Relaxed structures: Cu3Au(111) on Mo2C(110) (ζ-Fe2N structure)

The metal film is strained to fit the substrate, and the learned potential PET-MAD placed it. DFT then relaxed the substrate's upper half and the film's two nearest planes, with the rest of the film rigid.

The strained film alone (20 Au and 60 Cu atoms), relaxed in r2SCAN+rVV10:
80
Lattice="0 5.1975 0 -22.9933 0 0 0 0 29.4227" pbc="T T F"
Cu -14.567 0.781 17.334
Au -19.09 1.086 17.334
Cu -16.921 2.393 17.314
Au -14.591 3.398 17.264
Cu -9.885 0.381 17.443
Au -5.28 0.578 17.39
Au -9.965 2.968 17.373
Au -0.636 3.523 17.382
Cu -19.028 3.705 17.403
Cu -12.29 4.439 17.355
Cu -16.831 4.926 17.447
Cu -21.364 4.967 17.448
Cu -0.554 0.934 17.471
Cu -7.669 1.669 17.454
Cu -2.945 2.048 17.493
Cu -21.354 2.312 17.472
Cu -5.168 3.184 17.465
Cu -7.618 4.343 17.515
Cu -2.992 4.579 17.464
Cu -12.353 1.804 17.584
Au -15.884 1.538 19.51
Cu -18.18 2.616 19.548
Cu -2.088 3.273 19.55
Cu -18.174 0.022 19.556
Cu -6.658 0.236 19.584
Cu -13.569 0.581 19.563
Au -2.079 0.67 19.565
Cu -20.47 1.114 19.561
Cu -8.938 1.278 19.574
Cu -4.379 1.745 19.554
Cu -22.784 2.209 19.573
Cu -11.15 2.338 19.635
Au -6.664 2.828 19.555
Cu -13.464 3.228 19.558
Au -20.472 3.711 19.569
Cu -8.958 3.858 19.571
Cu -15.79 4.151 19.555
Cu -4.388 4.364 19.584
Cu -22.779 4.788 19.576
Au -11.229 4.942 19.577
Cu -15.03 0.384 21.693
Cu -3.533 0.384 21.693
Au -21.928 0.903 21.693
Cu -10.431 0.903 21.693
Cu -17.329 1.423 21.693
Cu -5.833 1.423 21.693
Au -12.731 1.943 21.693
Cu -1.234 1.943 21.693
Cu -19.629 2.463 21.693
Cu -8.132 2.463 21.693
Cu -15.03 2.982 21.693
Au -3.533 2.982 21.693
Cu -21.928 3.502 21.693
Cu -10.431 3.502 21.693
Au -17.329 4.022 21.693
Cu -5.833 4.022 21.693
Cu -12.731 4.542 21.693
Cu -1.234 4.542 21.693
Cu -19.629 5.061 21.693
Au -8.132 5.061 21.693
Cu -16.563 0.21 23.838
Au -5.066 0.21 23.838
Cu -11.964 0.73 23.838
Cu -0.468 0.73 23.838
Au -18.862 1.25 23.838
Cu -7.366 1.25 23.838
Cu -14.264 1.77 23.838
Cu -2.767 1.77 23.838
Cu -21.162 2.289 23.838
Au -9.665 2.289 23.838
Cu -16.563 2.809 23.838
Cu -5.066 2.809 23.838
Cu -11.964 3.329 23.838
Au -0.468 3.329 23.838
Cu -18.862 3.849 23.838
Cu -7.366 3.849 23.838
Au -14.264 4.368 23.838
Cu -2.767 4.368 23.838
Cu -21.162 4.888 23.838
Cu -9.665 4.888 23.838

The substrate's slab alone (36 C and 72 Mo atoms), relaxed in r2SCAN+rVV10:
108
Lattice="0 5.1975 0 -22.9933 0 0 0 0 29.4227" pbc="T T F"
Mo -22.528 0.388 5.5
Mo -14.864 0.388 5.5
Mo -7.199 0.388 5.5
Mo -18.695 2.209 5.5
Mo -11.03 2.209 5.5
Mo -3.366 2.209 5.5
C -21.857 3.788 5.952
C -14.193 3.788 5.952
C -6.528 3.788 5.952
C -18.025 4.009 5.951
C -10.361 4.009 5.951
C -2.696 4.009 5.951
Mo -16.153 3.112 6.355
Mo -8.489 3.112 6.355
Mo -0.825 3.112 6.355
Mo -19.985 4.683 6.356
Mo -12.32 4.683 6.356
Mo -4.656 4.683 6.356
Mo -17.299 0.374 7.127
Mo -9.634 0.374 7.127
Mo -1.97 0.374 7.127
Mo -21.131 2.224 7.127
Mo -13.467 2.224 7.127
Mo -5.802 2.224 7.127
C -19.214 1.293 7.166
C -15.382 1.306 7.167
C -11.549 1.293 7.166
C -7.717 1.306 7.167
C -3.885 1.293 7.166
C -0.053 1.306 7.167
Mo -18.43 3.03 8.102
Mo -10.766 3.03 8.102
Mo -3.101 3.03 8.102
Mo -22.261 4.766 8.102
Mo -14.597 4.766 8.102
Mo -6.932 4.766 8.102
Mo -19.733 0.393 8.992
Mo -12.068 0.393 8.992
Mo -4.404 0.393 8.992
Mo -15.899 2.206 8.992
Mo -8.235 2.206 8.992
Mo -0.571 2.206 8.992
Mo -20.885 3.013 9.909
Mo -13.221 3.013 9.909
Mo -5.556 3.013 9.909
Mo -17.053 4.783 9.909
Mo -9.388 4.783 9.909
Mo -1.724 4.783 9.909
C -22.814 3.898 9.95
C -18.981 3.898 9.95
C -15.149 3.898 9.95
C -11.317 3.898 9.95
C -7.485 3.898 9.95
C -3.652 3.898 9.95
Mo -22.067 0.421 10.862
Mo -14.402 0.421 10.862
Mo -6.738 0.421 10.862
C -20.134 1.295 10.86
C -16.302 1.304 10.86
C -12.47 1.295 10.86
C -8.637 1.304 10.86
C -4.805 1.295 10.86
C -0.973 1.304 10.86
Mo -18.235 2.178 10.862
Mo -10.57 2.178 10.862
Mo -2.906 2.178 10.862
Mo -15.56 2.993 11.817
Mo -7.896 2.993 11.817
Mo -0.231 2.993 11.817
Mo -19.392 4.803 11.816
Mo -11.728 4.803 11.816
Mo -4.063 4.803 11.816
Mo -16.861 0.432 12.701
Mo -9.197 0.432 12.701
Mo -1.532 0.432 12.701
Mo -20.694 2.166 12.701
Mo -13.029 2.166 12.701
Mo -5.365 2.166 12.701
C -19.912 3.903 13.639
C -16.08 3.893 13.639
C -12.247 3.903 13.639
C -8.415 3.893 13.639
C -4.583 3.903 13.639
C -0.751 3.893 13.639
Mo -17.994 2.973 13.686
Mo -10.329 2.973 13.686
Mo -2.665 2.973 13.686
Mo -21.826 4.822 13.686
Mo -14.161 4.822 13.686
Mo -6.497 4.822 13.686
Mo -19.142 0.517 14.452
Mo -11.477 0.517 14.452
Mo -3.813 0.517 14.452
Mo -22.974 2.082 14.452
Mo -15.31 2.082 14.452
Mo -7.645 2.082 14.452
C -21.102 1.188 14.858
C -13.438 1.188 14.858
C -5.774 1.188 14.858
C -17.27 1.411 14.858
C -9.606 1.411 14.858
C -1.941 1.411 14.858
Mo -20.43 2.987 15.305
Mo -12.766 2.987 15.305
Mo -5.101 2.987 15.305
Mo -16.6 4.809 15.305
Mo -8.935 4.809 15.305
Mo -1.271 4.809 15.305

The strained film alone (20 Au and 60 Cu atoms), relaxed in r2SCAN+rVV10:
80
Lattice="0 5.1975 0 -22.9933 0 0 0 0 29.4227" pbc="T T F"
Au -5.768 1.009 17.507
Au -19.564 2.049 17.507
Au -10.366 3.088 17.507
Au -1.169 4.128 17.507
Au -14.965 5.167 17.507
Cu -21.856 0.474 17.586
Cu -10.288 0.497 17.585
Cu -17.315 0.909 17.578
Cu -12.658 1.514 17.586
Cu -1.09 1.537 17.585
Cu -8.118 1.948 17.578
Cu -14.886 2.576 17.585
Cu -3.461 2.553 17.586
Cu -21.914 2.988 17.578
Cu -17.257 3.593 17.586
Cu -5.689 3.616 17.585
Cu -12.717 4.027 17.578
Cu -8.06 4.632 17.586
Cu -19.485 4.655 17.585
Cu -3.519 5.067 17.578
Au -11.841 0.166 19.674
Cu -0.345 0.174 19.677
Cu -18.754 0.712 19.687
Cu -7.249 0.691 19.673
Cu -14.141 1.214 19.677
Au -2.644 1.206 19.674
Cu -21.045 1.731 19.673
Cu -9.556 1.752 19.687
Au -16.44 2.245 19.674
Cu -4.944 2.253 19.677
Cu -11.847 2.77 19.673
Cu -0.359 2.791 19.687
Cu -18.74 3.293 19.677
Au -7.243 3.285 19.674
Cu -14.155 3.831 19.687
Cu -2.65 3.81 19.673
Au -21.039 4.324 19.674
Cu -9.543 4.332 19.677
Cu -16.446 4.849 19.673
Cu -4.958 4.87 19.687
Cu -20.221 0.415 21.801
Au -8.724 0.416 21.802
Cu -15.622 0.935 21.801
Cu -4.125 0.935 21.801
Au -22.52 1.455 21.802
Cu -11.023 1.455 21.801
Cu -17.921 1.975 21.801
Cu -6.425 1.975 21.801
Au -13.323 2.495 21.802
Cu -1.826 2.494 21.801
Cu -20.221 3.014 21.801
Cu -8.724 3.014 21.801
Cu -15.622 3.534 21.801
Au -4.125 3.534 21.802
Cu -22.52 4.054 21.801
Cu -11.023 4.054 21.801
Au -17.921 4.574 21.802
Cu -6.425 4.573 21.801
Cu -13.323 5.093 21.801
Cu -1.826 5.093 21.801
Cu -21.754 0.242 23.947
Cu -10.257 0.242 23.947
Cu -17.155 0.762 23.947
Au -5.658 0.762 23.947
Cu -12.556 1.282 23.947
Cu -1.06 1.282 23.947
Au -19.454 1.802 23.947
Cu -7.958 1.801 23.947
Cu -14.856 2.321 23.947
Cu -3.359 2.321 23.947
Cu -21.754 2.841 23.947
Au -10.257 2.841 23.947
Cu -17.155 3.361 23.947
Cu -5.658 3.361 23.947
Cu -12.556 3.88 23.947
Au -1.06 3.881 23.947
Cu -19.454 4.4 23.947
Cu -7.958 4.4 23.947
Au -14.856 4.92 23.947
Cu -3.359 4.92 23.947
